Relaxed structures from a DFT study of H at the coincidence interface of Rh(111) with β-Si3N4(0001)

They can include metastable forms and reference structures, such as a clean host or a free molecule. Learned potentials proposed many of the starting structures, and made any amorphous part.

A periodic cell (HN96Rh125Si72), relaxed in r2SCAN with the first 67 atoms held:
294
Lattice="13.4368 0 0 -6.7184 11.6366 0 0 0 22.7301" pbc="T T T"
Rh 10.272 2.327 1.402
Rh 6.217 4.758 1.366
Rh -0.51 6.887 1.366
Rh 3.595 9.337 1.402
Rh -5.709 11.634 1.366
Rh -0.433 11.614 1.402
Rh -0.466 2.345 1.535
Rh 4.921 2.306 1.535
Rh 8.904 4.659 1.485
Rh 2.261 6.991 1.535
Rh -1.768 9.264 1.485
Rh 6.298 9.356 1.485
Rh 11.728 0.051 1.618
Rh 7.529 2.377 1.618
Rh 0.896 9.215 1.618
Rh 3.647 0.031 1.661
Rh 8.957 0.002 1.681
Rh 2.267 2.318 1.717
Rh -1.8 4.586 1.661
Rh 0.871 4.637 1.717
Rh 3.578 4.687 1.717
Rh -3.114 6.835 1.651
Rh 4.869 7.025 1.661
Rh 7.474 7.039 1.651
Rh -4.362 9.404 1.651
N 11.208 1.064 20.898
N 2.041 1.397 20.892
N 6.912 1.42 20.898
N 4.489 4.951 20.892
N 0.186 5.294 20.892
N 8.804 5.269 20.897
N -2.246 8.872 20.897
N 6.876 9.138 20.897
N 2.033 9.158 20.898
Si 5.164 1.6 20.961
Si -1.199 2.488 20.961
Si 9.484 3.67 20.998
Si -1.53 5.523 21.014
Si 5.545 6.323 21.014
Si 2.751 7.554 20.961
Si 5.152 9.348 20.998
Si -1.201 10.26 20.998
Si -4.018 11.432 21.014
N -2.229 3.908 21.07
N 4.496 7.736 21.07
N -2.269 11.634 21.07
N 2.239 3.881 22.198
N 8.957 0.002 22.286
Si 10.708 0.246 22.33
Si 7.87 1.396 22.33
Si 1.521 2.25 22.301
N -0.155 2.424 22.279
N 4.697 2.535 22.279
Si 4.01 4.075 22.301
Si 1.185 5.318 22.301
N 2.175 6.682 22.279
N -4.48 7.76 22.282
Si 1.574 10 22.33
N 9.006 2.753 22.417
Si 8.342 6.039 22.371
N 6.59 6.101 22.415
N -1.86 6.539 22.415
Si -2.683 8.087 22.371
Si 7.775 9.152 22.371
N 4.597 10.22 22.417
N -0.169 10.305 22.417
N -4.733 10.638 22.415
Rh 6.284 1.533 3.692
Rh 11.614 1.552 3.689
Rh 8.926 6.186 3.75
Rh -3.105 8.518 3.748
Rh 2.247 8.558 3.693
Rh 7.605 8.571 3.749
Rh 0.879 1.532 3.762
Rh 3.627 1.555 3.823
Rh 8.952 1.564 3.796
Rh -0.474 3.841 3.827
Rh 4.947 3.88 3.764
Rh 7.601 3.889 3.805
Rh 10.295 3.859 3.802
Rh -1.783 6.193 3.792
Rh 0.88 6.227 3.762
Rh 3.556 6.247 3.826
Rh 6.25 6.203 3.793
Rh -0.453 8.521 3.809
Rh 4.906 8.55 3.796
Rh -4.476 10.878 3.792
Rh -1.773 10.869 3.801
Rh 0.881 10.854 3.797
Rh 3.59 10.858 3.804
Rh 6.279 10.864 3.807
Rh 2.237 3.878 3.874
Rh 2.218 0.791 5.949
Rh 8.952 7.759 5.88
Rh 4.948 0.789 5.984
Rh 7.617 0.789 5.955
Rh 10.303 0.765 5.958
Rh 12.966 0.779 5.975
Rh 0.869 3.1 6.005
Rh 3.587 3.085 6.012
Rh 6.273 3.089 5.98
Rh 8.961 3.115 5.991
Rh 11.637 3.076 5.99
Rh -0.433 5.439 5.955
Rh 2.247 5.45 6.011
Rh 4.918 5.412 5.953
Rh 7.6 5.428 5.963
Rh 10.292 5.434 5.965
Rh -1.789 7.753 5.968
Rh 0.898 7.77 5.986
Rh 3.557 7.775 5.989
Rh 6.268 7.765 5.96
Rh -5.828 10.095 5.969
Rh -3.144 10.084 5.953
Rh -0.465 10.087 5.994
Rh 2.216 10.082 5.958
Rh 4.925 10.075 5.992
Rh 0.868 0.011 8.129
Rh 3.547 0.03 8.091
Rh 8.952 0 8.134
Rh 6.268 4.63 8.133
Rh -1.757 4.667 8.101
Rh 4.912 6.945 8.097
Rh -3.182 7.006 8.133
Rh -0.441 6.999 8.14
Rh 7.646 7.006 8.125
Rh -4.488 9.266 8.131
Rh 6.267 0.042 8.153
Rh 2.224 2.325 8.165
Rh 10.331 2.305 8.157
Rh 7.646 2.37 8.188
Rh 3.584 4.647 8.16
Rh 0.897 4.661 8.152
Rh 8.989 4.672 8.178
Rh -1.838 9.336 8.166
Rh 0.827 9.316 8.205
Rh 3.54 9.288 8.154
Rh 6.259 9.27 8.179
Rh 4.938 11.584 8.193
Rh -0.433 2.322 8.271
Rh 4.917 2.345 8.271
Rh 2.22 6.968 8.276
Rh 6.335 6.202 10.178
Rh -1.837 6.255 10.188
Rh -4.522 10.81 10.18
Rh 8.998 1.558 10.325
Rh 10.467 3.838 10.296
Rh 2.236 3.881 10.292
Rh 4.806 8.403 10.299
Rh 3.552 10.809 10.329
Rh 0.861 10.913 10.33
Rh -1.853 11.032 10.287
Rh 11.632 1.405 10.361
Rh 6.394 1.627 10.365
Rh 2.118 8.613 10.381
Rh 6.257 10.783 10.441
Rh 0.928 1.464 10.513
Rh 3.544 1.706 10.513
Rh -0.303 3.807 10.509
Rh 4.98 3.944 10.511
Rh 7.681 3.913 10.451
Rh 3.477 6.095 10.524
Rh 0.809 6.171 10.523
Rh 8.983 6.208 10.459
Rh 7.59 8.503 10.468
Rh -3.183 8.562 10.452
Rh -0.574 8.606 10.507
H 0.543 7.666 11.357
N 2.081 1.365 12.279
Si 9.303 3.69 12.327
N 4.501 4.999 12.28
N 0.132 5.219 12.288
N 8.643 5.281 12.289
Si -1.586 5.536 12.316
Si 5.622 6.34 12.315
N -2.175 8.73 12.274
N 6.985 9.271 12.291
Si 5.277 9.489 12.329
Si -1.129 10.111 12.335
Si -4.02 11.368 12.314
N 11.242 1.203 12.389
N 6.774 1.355 12.392
Si 5.084 1.561 12.367
Si -1.189 2.573 12.371
N 11.071 3.935 12.385
Si 2.873 7.512 12.382
N 4.632 7.823 12.387
N 2.239 9.092 12.414
N -2.239 11.503 12.382
N 8.965 0.006 13.625
N 2.247 3.877 13.589
Si 10.706 0.243 13.679
Si 7.88 1.386 13.68
Si 1.564 2.276 13.678
Si 3.971 4.09 13.677
Si 1.196 5.261 13.675
Si 8.245 6.168 13.715
N -4.468 7.757 13.665
Si -2.729 7.925 13.705
Si 7.953 9.178 13.715
Si 1.598 10.014 13.683
N -0.169 2.504 13.772
N 4.639 2.476 13.771
N 8.873 2.832 13.756
N -2.025 6.348 13.779
N 6.527 6.34 13.788
N 2.255 6.66 13.763
N -0.158 10.146 13.754
N 4.748 10.297 13.756
N -4.473 10.578 13.784
N 11.202 1.045 15.171
N 2.014 1.417 15.152
N 6.937 1.418 15.171
Si 5.197 1.613 15.186
Si -1.195 2.454 15.187
Si 9.439 3.686 15.177
N 11.196 3.869 15.154
N 4.49 4.911 15.15
N 0.229 5.309 15.151
N 8.734 5.298 15.165
Si -1.523 5.477 15.193
Si 5.513 6.344 15.194
Si 2.726 7.57 15.186
N 4.477 7.768 15.152
N -2.223 8.785 15.157
N 2.028 9.176 15.176
N 6.95 9.186 15.163
Si 5.2 9.381 15.176
Si -1.182 10.205 15.177
Si -3.972 11.452 15.195
N -2.221 11.634 15.154
N 8.961 0.001 16.595
Si 10.708 0.193 16.599
Si 7.921 1.417 16.6
Si 1.534 2.268 16.595
N -0.216 2.443 16.623
N 4.716 2.467 16.621
N 8.944 2.851 16.626
N 2.243 3.879 16.579
Si 3.992 4.071 16.594
Si 1.202 5.298 16.595
Si 8.252 6.149 16.608
N -2 6.342 16.631
N 6.498 6.324 16.634
N 2.228 6.727 16.622
N -4.474 7.758 16.604
Si -2.726 7.948 16.604
Si 7.923 9.177 16.608
Si 1.537 10.029 16.603
N -0.217 10.197 16.627
N 4.721 10.227 16.625
N -4.485 10.609 16.634
N 11.214 1.027 18.046
N 2.003 1.409 18.041
N 6.944 1.44 18.046
N 4.5 4.909 18.04
N 0.221 5.321 18.04
N -2.221 8.789 18.048
N 2.004 9.172 18.049
N 6.94 9.196 18.049
N 4.479 -0.001 18.087
Si 5.19 1.609 18.063
Si -1.199 2.461 18.063
Si 9.452 3.688 18.074
N -2.238 3.882 18.086
N 8.725 5.29 18.051
Si -1.531 5.494 18.085
Si 5.525 6.34 18.086
Si 2.734 7.569 18.063
N 4.483 7.758 18.086
Si 5.188 9.367 18.073
Si -1.198 10.221 18.074
Si -3.988 11.443 18.087
N 8.958 0.002 19.51
Si 10.707 0.184 19.481
Si 7.926 1.425 19.482
Si 1.525 2.269 19.476
N -0.225 2.453 19.495
N 4.709 2.46 19.494
N 8.963 2.844 19.524
N 2.24 3.88 19.49
Si 3.993 4.067 19.476
Si 1.202 5.305 19.477
Si 8.259 6.146 19.493
N 6.509 6.319 19.533
N -2.006 6.358 19.532
N 2.236 6.728 19.494
N -4.478 7.759 19.514
Si -2.731 7.96 19.492
Si 7.91 9.171 19.494
Si 1.524 10.032 19.482
N -0.224 10.22 19.524
N 4.7 10.213 19.523
N -4.501 10.6 19.533

A periodic cell (HN96Rh125Si72), relaxed in r2SCAN with the first 67 atoms held:
294
Lattice="13.4368 0 0 -6.7184 11.6366 0 0 0 22.7301" pbc="T T T"
Rh 10.272 2.327 1.402
Rh 6.217 4.758 1.366
Rh -0.51 6.887 1.366
Rh 3.595 9.337 1.402
Rh -5.709 11.634 1.366
Rh -0.433 11.614 1.402
Rh -0.466 2.345 1.535
Rh 4.921 2.306 1.535
Rh 8.904 4.659 1.485
Rh 2.261 6.991 1.535
Rh -1.768 9.264 1.485
Rh 6.298 9.356 1.485
Rh 11.728 0.051 1.618
Rh 7.529 2.377 1.618
Rh 0.896 9.215 1.618
Rh 3.647 0.031 1.661
Rh 8.957 0.002 1.681
Rh 2.267 2.318 1.717
Rh -1.8 4.586 1.661
Rh 0.871 4.637 1.717
Rh 3.578 4.687 1.717
Rh -3.114 6.835 1.651
Rh 4.869 7.025 1.661
Rh 7.474 7.039 1.651
Rh -4.362 9.404 1.651
N 11.208 1.064 20.898
N 2.041 1.397 20.892
N 6.912 1.42 20.898
N 4.489 4.951 20.892
N 0.186 5.294 20.892
N 8.804 5.269 20.897
N -2.246 8.872 20.897
N 6.876 9.138 20.897
N 2.033 9.158 20.898
Si 5.164 1.6 20.961
Si -1.199 2.488 20.961
Si 9.484 3.67 20.998
Si -1.53 5.523 21.014
Si 5.545 6.323 21.014
Si 2.751 7.554 20.961
Si 5.152 9.348 20.998
Si -1.201 10.26 20.998
Si -4.018 11.432 21.014
N -2.229 3.908 21.07
N 4.496 7.736 21.07
N -2.269 11.634 21.07
N 2.239 3.881 22.198
N 8.957 0.002 22.286
Si 10.708 0.246 22.33
Si 7.87 1.396 22.33
Si 1.521 2.25 22.301
N -0.155 2.424 22.279
N 4.697 2.535 22.279
Si 4.01 4.075 22.301
Si 1.185 5.318 22.301
N 2.175 6.682 22.279
N -4.48 7.76 22.282
Si 1.574 10 22.33
N 9.006 2.753 22.417
Si 8.342 6.039 22.371
N 6.59 6.101 22.415
N -1.86 6.539 22.415
Si -2.683 8.087 22.371
Si 7.775 9.152 22.371
N 4.597 10.22 22.417
N -0.169 10.305 22.417
N -4.733 10.638 22.415
Rh 6.284 1.533 3.691
Rh 11.618 1.552 3.689
Rh 8.926 6.183 3.745
Rh -3.1 8.521 3.745
Rh 2.25 8.557 3.692
Rh 7.606 8.574 3.746
Rh 0.883 1.533 3.763
Rh 3.629 1.554 3.823
Rh 8.955 1.564 3.796
Rh -0.47 3.839 3.827
Rh 4.948 3.88 3.764
Rh 7.601 3.888 3.803
Rh 10.297 3.857 3.801
Rh -1.781 6.192 3.79
Rh 0.883 6.225 3.761
Rh 3.559 6.247 3.826
Rh 6.251 6.203 3.791
Rh -0.45 8.519 3.803
Rh 4.908 8.551 3.794
Rh -4.473 10.88 3.79
Rh -1.772 10.869 3.8
Rh 0.884 10.854 3.796
Rh 3.594 10.859 3.801
Rh 6.283 10.867 3.805
Rh 2.239 3.877 3.875
Rh -4.481 7.759 5.867
Rh 2.223 0.79 5.95
Rh 4.953 0.788 5.984
Rh 7.62 0.789 5.953
Rh 10.308 0.765 5.956
Rh 12.973 0.782 5.974
Rh 0.874 3.106 6.013
Rh 3.592 3.083 6.013
Rh 6.275 3.089 5.98
Rh 8.964 3.111 5.987
Rh 11.64 3.076 5.99
Rh -0.428 5.438 5.952
Rh 2.252 5.448 6.009
Rh 4.922 5.411 5.953
Rh 7.604 5.428 5.962
Rh 10.293 5.431 5.96
Rh -1.786 7.752 5.962
Rh 0.904 7.768 5.977
Rh 3.563 7.775 5.987
Rh 6.273 7.766 5.957
Rh -5.82 10.095 5.966
Rh -3.131 10.081 5.961
Rh -0.457 10.088 5.985
Rh 2.222 10.083 5.955
Rh 4.928 10.078 5.986
Rh 0.872 0.011 8.131
Rh 3.555 0.03 8.095
Rh 8.958 0.001 8.133
Rh 6.273 4.628 8.136
Rh -1.751 4.665 8.099
Rh 4.917 6.946 8.097
Rh -3.157 6.989 8.114
Rh -0.429 6.997 8.133
Rh 7.629 6.999 8.11
Rh -4.476 9.287 8.116
Rh 6.273 0.045 8.156
Rh 2.228 2.324 8.166
Rh 10.337 2.306 8.158
Rh 7.648 2.366 8.189
Rh 3.59 4.646 8.16
Rh 0.902 4.667 8.162
Rh 8.992 4.656 8.171
Rh -1.809 9.339 8.17
Rh 0.845 9.319 8.185
Rh 3.544 9.29 8.155
Rh 6.251 9.28 8.171
Rh 4.941 11.592 8.184
Rh -0.428 2.324 8.272
Rh 4.921 2.343 8.273
Rh 2.228 6.968 8.269
H -4.474 7.754 9.369
Rh 6.335 6.197 10.188
Rh -1.815 6.269 10.19
Rh -4.521 10.812 10.187
Rh 9.004 1.556 10.328
Rh 10.47 3.847 10.299
Rh 2.242 3.876 10.296
Rh 4.816 8.408 10.299
Rh 3.564 10.818 10.328
Rh 0.87 10.898 10.325
Rh -1.845 11.015 10.297
Rh 11.635 1.411 10.363
Rh 6.401 1.617 10.366
Rh 7.68 3.906 10.447
Rh -0.498 8.578 10.424
Rh 2.121 8.608 10.362
Rh 6.256 10.794 10.418
Rh 0.93 1.47 10.515
Rh 3.548 1.701 10.514
Rh -0.295 3.831 10.515
Rh 4.98 3.943 10.512
Rh 3.469 6.097 10.517
Rh 0.812 6.213 10.509
Rh 9 6.17 10.484
Rh 7.555 8.516 10.501
Rh -3.122 8.591 10.498
N 2.079 1.361 12.282
Si 9.312 3.683 12.332
N 4.492 4.996 12.278
N 0.141 5.27 12.279
N 8.635 5.264 12.304
Si -1.582 5.556 12.319
Si 5.6 6.347 12.317
N -2.175 8.73 12.317
N 6.96 9.264 12.317
Si 5.257 9.486 12.331
Si -1.134 10.095 12.332
Si -4.023 11.363 12.32
N 11.24 1.208 12.391
N 6.768 1.37 12.392
Si 5.078 1.56 12.369
Si -1.187 2.577 12.369
N 11.08 3.945 12.384
Si 2.824 7.496 12.369
N 4.593 7.824 12.383
N 2.144 9.055 12.39
N -2.241 11.5 12.383
N 2.238 3.877 13.587
N 2.238 11.635 13.614
Si 10.697 0.244 13.677
Si 7.875 1.383 13.678
Si 1.56 2.275 13.679
Si 3.963 4.09 13.677
Si 1.19 5.265 13.678
Si 8.232 6.162 13.719
N 8.956 7.751 13.676
Si -2.744 7.924 13.726
Si 7.942 9.173 13.726
Si 1.58 10.006 13.677
N -0.172 2.507 13.773
N 4.63 2.475 13.772
N 8.879 2.822 13.759
N -2.037 6.347 13.788
N 6.513 6.343 13.786
N 2.256 6.651 13.771
N -0.169 10.154 13.757
N 4.725 10.292 13.757
N -4.482 10.574 13.789
N 11.198 1.042 15.169
N 2.008 1.416 15.153
N 6.932 1.418 15.17
Si 5.191 1.613 15.187
Si -1.2 2.453 15.187
Si 9.434 3.682 15.18
N 11.19 3.867 15.157
N 4.484 4.91 15.151
N 0.221 5.307 15.152
N 8.722 5.292 15.168
Si -1.531 5.475 15.197
Si 5.505 6.343 15.196
Si 2.723 7.568 15.186
N 4.472 7.767 15.155
N -2.231 8.786 15.172
N 2.022 9.173 15.169
N 6.94 9.189 15.173
Si 5.191 9.381 15.179
Si -1.191 10.206 15.179
Si -3.979 11.451 15.197
N -2.229 11.635 15.156
N 8.957 -0.001 16.591
Si 10.703 0.192 16.599
Si 7.917 1.415 16.6
Si 1.53 2.268 16.596
N -0.221 2.442 16.623
N 4.712 2.467 16.622
N 8.94 2.848 16.628
N 2.238 3.878 16.58
Si 3.987 4.07 16.595
Si 1.198 5.297 16.596
Si 8.246 6.147 16.61
N -2.006 6.34 16.636
N 6.492 6.323 16.635
N 2.224 6.727 16.622
N 8.957 7.757 16.61
Si -2.731 7.947 16.613
Si 7.918 9.177 16.613
Si 1.532 10.028 16.599
N -0.221 10.197 16.627
N 4.714 10.226 16.627
N -4.49 10.608 16.637
N 11.211 1.026 18.046
N 2.001 1.409 18.042
N 6.941 1.439 18.047
N 4.496 4.909 18.041
N 0.218 5.32 18.041
N 2.001 9.172 18.046
Si 5.188 1.609 18.063
Si -1.203 2.46 18.063
Si 9.449 3.687 18.075
N -2.241 3.881 18.088
N 8.721 5.289 18.052
Si -1.534 5.492 18.088
Si 5.522 6.339 18.087
Si 2.73 7.568 18.063
N 4.48 7.758 18.087
N -2.224 8.789 18.053
N 6.936 9.196 18.054
Si 5.185 9.367 18.075
Si -1.2 10.22 18.075
Si -3.991 11.442 18.088
N -2.242 11.635 18.088
N 8.957 0.001 19.509
Si 10.706 0.184 19.481
Si 7.925 1.424 19.481
Si 1.523 2.269 19.477
N -0.226 2.452 19.494
N 4.707 2.459 19.494
N 8.961 2.844 19.525
N 2.239 3.88 19.491
Si 3.992 4.066 19.477
Si 1.201 5.305 19.477
Si 8.257 6.145 19.494
N 6.508 6.319 19.533
N -2.009 6.358 19.534
N 2.234 6.728 19.495
N -4.48 7.759 19.516
Si -2.733 7.959 19.495
Si 7.91 9.171 19.495
Si 1.523 10.032 19.481
N -0.225 10.22 19.525
N 4.698 10.213 19.525
N -4.502 10.6 19.534

A periodic cell (HN96Rh125Si72), relaxed in r2SCAN with the first 67 atoms held:
294
Lattice="13.4368 0 0 -6.7184 11.6366 0 0 0 22.7301" pbc="T T T"
Rh 10.272 2.327 1.402
Rh 6.217 4.758 1.366
Rh -0.51 6.887 1.366
Rh 3.595 9.337 1.402
Rh -5.709 11.634 1.366
Rh -0.433 11.614 1.402
Rh -0.466 2.345 1.535
Rh 4.921 2.306 1.535
Rh 8.904 4.659 1.485
Rh 2.261 6.991 1.535
Rh -1.768 9.264 1.485
Rh 6.298 9.356 1.485
Rh 11.728 0.051 1.618
Rh 7.529 2.377 1.618
Rh 0.896 9.215 1.618
Rh 3.647 0.031 1.661
Rh 8.957 0.002 1.681
Rh 2.267 2.318 1.717
Rh -1.8 4.586 1.661
Rh 0.871 4.637 1.717
Rh 3.578 4.687 1.717
Rh -3.114 6.835 1.651
Rh 4.869 7.025 1.661
Rh 7.474 7.039 1.651
Rh -4.362 9.404 1.651
N 11.208 1.064 20.898
N 2.041 1.397 20.892
N 6.912 1.42 20.898
N 4.489 4.951 20.892
N 0.186 5.294 20.892
N 8.804 5.269 20.897
N -2.246 8.872 20.897
N 6.876 9.138 20.897
N 2.033 9.158 20.898
Si 5.164 1.6 20.961
Si -1.199 2.488 20.961
Si 9.484 3.67 20.998
Si -1.53 5.523 21.014
Si 5.545 6.323 21.014
Si 2.751 7.554 20.961
Si 5.152 9.348 20.998
Si -1.201 10.26 20.998
Si -4.018 11.432 21.014
N -2.229 3.908 21.07
N 4.496 7.736 21.07
N -2.269 11.634 21.07
N 2.239 3.881 22.198
N 8.957 0.002 22.286
Si 10.708 0.246 22.33
Si 7.87 1.396 22.33
Si 1.521 2.25 22.301
N -0.155 2.424 22.279
N 4.697 2.535 22.279
Si 4.01 4.075 22.301
Si 1.185 5.318 22.301
N 2.175 6.682 22.279
N -4.48 7.76 22.282
Si 1.574 10 22.33
N 9.006 2.753 22.417
Si 8.342 6.039 22.371
N 6.59 6.101 22.415
N -1.86 6.539 22.415
Si -2.683 8.087 22.371
Si 7.775 9.152 22.371
N 4.597 10.22 22.417
N -0.169 10.305 22.417
N -4.733 10.638 22.415
Rh 6.286 1.537 3.692
Rh 11.618 1.554 3.688
Rh -3.102 8.521 3.749
Rh 2.251 8.56 3.692
Rh 7.609 8.573 3.75
Rh 0.883 1.535 3.762
Rh 3.63 1.556 3.823
Rh 8.955 1.568 3.795
Rh -0.47 3.841 3.828
Rh 4.949 3.883 3.765
Rh 7.603 3.893 3.806
Rh 10.297 3.861 3.803
Rh -1.781 6.195 3.791
Rh 0.882 6.228 3.76
Rh 3.559 6.248 3.825
Rh 6.253 6.206 3.795
Rh 8.927 6.188 3.751
Rh -0.451 8.522 3.805
Rh 4.911 8.552 3.795
Rh -4.473 10.881 3.79
Rh -1.77 10.871 3.799
Rh 0.885 10.858 3.794
Rh 3.594 10.861 3.799
Rh 6.285 10.869 3.805
Rh 2.24 3.879 3.874
Rh 2.224 0.792 5.949
Rh -4.479 7.763 5.884
Rh 4.954 0.791 5.983
Rh 7.621 0.793 5.954
Rh 10.307 0.77 5.955
Rh 12.973 0.784 5.975
Rh 0.874 3.108 6.012
Rh 3.593 3.086 6.012
Rh 6.277 3.092 5.982
Rh 8.965 3.117 5.991
Rh 11.641 3.08 5.989
Rh -0.429 5.442 5.952
Rh 4.923 5.414 5.954
Rh 7.605 5.433 5.97
Rh 10.294 5.436 5.966
Rh 2.252 5.451 6.008
Rh -1.784 7.755 5.965
Rh 0.905 7.772 5.977
Rh 3.561 7.78 5.982
Rh 6.273 7.769 5.962
Rh -5.82 10.099 5.967
Rh -3.13 10.085 5.958
Rh -0.459 10.09 5.988
Rh 2.221 10.087 5.954
Rh 4.928 10.082 5.984
Rh 0.874 0.016 8.129
Rh 3.558 0.032 8.09
Rh 8.96 0.006 8.132
Rh 6.273 4.633 8.136
Rh -1.751 4.672 8.098
Rh -3.178 7.006 8.138
Rh -0.429 6.999 8.131
Rh 4.914 6.951 8.094
Rh 7.646 7.01 8.119
Rh -4.477 9.268 8.13
Rh 6.274 0.046 8.153
Rh 2.23 2.327 8.166
Rh 10.338 2.312 8.156
Rh 7.652 2.372 8.192
Rh 3.592 4.648 8.157
Rh 0.902 4.67 8.161
Rh 8.992 4.674 8.18
Rh -1.823 9.335 8.174
Rh 0.841 9.322 8.187
Rh 3.545 9.296 8.152
Rh 6.258 9.277 8.167
Rh 4.946 11.593 8.184
Rh -0.426 2.329 8.27
Rh 4.923 2.346 8.274
Rh 2.227 6.971 8.267
Rh 6.322 6.197 10.203
Rh -1.811 6.276 10.186
Rh -4.503 10.824 10.177
Rh 9.008 1.563 10.333
Rh 10.476 3.849 10.295
Rh 2.245 3.88 10.292
Rh 4.808 8.422 10.292
Rh 3.569 10.824 10.325
Rh 0.874 10.904 10.32
Rh -1.839 11.022 10.295
Rh 11.64 1.414 10.358
Rh 6.402 1.619 10.367
Rh -0.498 8.582 10.431
Rh 2.122 8.614 10.359
Rh 7.607 8.587 10.441
Rh 6.263 10.804 10.431
Rh 0.935 1.48 10.517
Rh 3.552 1.704 10.517
Rh -0.291 3.835 10.514
Rh 4.978 3.942 10.506
Rh 7.687 3.904 10.45
Rh 3.472 6.102 10.505
Rh 0.817 6.217 10.513
Rh 9.044 6.173 10.491
Rh -3.133 8.576 10.454
H 7.538 6.992 11.168
N 2.082 1.36 12.284
Si 9.326 3.66 12.334
N 4.479 4.974 12.284
N 8.661 5.243 12.313
N 0.143 5.269 12.279
Si -1.582 5.548 12.317
Si 5.571 6.32 12.328
N -2.191 8.72 12.296
N 6.963 9.312 12.298
Si 5.255 9.478 12.33
Si -1.142 10.082 12.328
Si -4.02 11.362 12.32
N 11.238 1.201 12.388
N 6.769 1.368 12.394
Si 5.079 1.552 12.372
Si -1.179 2.564 12.365
N 11.091 3.932 12.382
Si 2.82 7.49 12.364
N 4.595 7.815 12.379
N 2.144 9.048 12.389
N -2.239 11.493 12.383
N 2.233 3.87 13.595
N 2.236 11.627 13.613
Si 10.695 0.237 13.675
Si 7.874 1.375 13.681
Si 1.559 2.268 13.682
Si 3.957 4.077 13.685
Si 1.19 5.26 13.679
Si 8.233 6.149 13.72
N 8.943 7.747 13.664
Si -2.753 7.918 13.714
Si 7.935 9.178 13.715
Si 1.577 9.998 13.675
N -0.172 2.497 13.773
N 4.627 2.465 13.776
N 8.884 2.81 13.764
N -2.042 6.342 13.784
N 6.511 6.328 13.779
N 2.257 6.644 13.77
N -0.174 10.142 13.752
N 4.719 10.283 13.755
N -4.477 10.57 13.788
N 11.197 1.036 15.168
N 2.008 1.409 15.155
N 6.932 1.412 15.172
Si 5.191 1.605 15.19
Si -1.201 2.447 15.185
Si 9.434 3.676 15.181
N 11.19 3.863 15.156
N 4.483 4.902 15.153
N 0.22 5.305 15.152
N 8.721 5.285 15.171
Si -1.533 5.472 15.195
Si 5.505 6.335 15.195
Si 2.723 7.562 15.184
N 4.472 7.76 15.154
N -2.237 8.779 15.163
N 2.02 9.167 15.168
N 6.938 9.187 15.166
Si 5.188 9.375 15.177
Si -1.193 10.197 15.175
Si -3.978 11.445 15.197
N -2.229 11.628 15.158
Si 10.702 0.188 16.599
Si 7.916 1.411 16.601
Si 1.529 2.263 16.596
N -0.222 2.438 16.622
N 4.711 2.462 16.624
N 8.94 2.844 16.63
N 2.237 3.874 16.581
Si 3.986 4.065 16.598
Si 1.197 5.294 16.596
Si 8.246 6.143 16.611
N -2.008 6.337 16.634
N 6.492 6.319 16.634
N 2.224 6.723 16.622
N 8.955 7.753 16.605
Si -2.733 7.943 16.608
Si 7.916 9.173 16.609
Si 1.531 10.023 16.597
N -0.223 10.19 16.624
N 4.713 10.221 16.626
N -4.491 10.603 16.637
N 2.237 11.631 16.591
N 11.21 1.024 18.045
N 2 1.405 18.042
N 6.94 1.435 18.048
N 4.496 4.906 18.041
N 0.217 5.319 18.041
N -2.225 8.786 18.049
N 2 9.169 18.046
Si 5.187 1.605 18.065
Si -1.203 2.458 18.062
Si 9.449 3.684 18.076
N 11.195 3.879 18.087
N 8.721 5.286 18.053
Si -1.535 5.49 18.087
Si 5.521 6.337 18.087
Si 2.729 7.566 18.062
N 4.479 7.755 18.086
N 6.935 9.193 18.051
Si 5.184 9.364 18.075
Si -1.201 10.217 18.073
Si -3.992 11.439 18.087
N -2.242 11.632 18.088
N 8.957 -0.001 19.509
Si 10.706 0.183 19.481
Si 7.925 1.422 19.482
Si 1.523 2.267 19.476
N -0.227 2.451 19.494
N 4.707 2.458 19.495
N 8.961 2.842 19.526
N 2.238 3.879 19.491
Si 3.991 4.065 19.477
Si 1.2 5.304 19.477
Si 8.257 6.144 19.494
N 6.507 6.318 19.532
N -2.009 6.357 19.533
N 2.234 6.727 19.495
N -4.48 7.758 19.514
Si -2.733 7.959 19.494
Si 7.909 9.17 19.494
Si 1.522 10.03 19.48
N -0.226 10.218 19.523
N 4.698 10.211 19.524
N -4.503 10.598 19.535
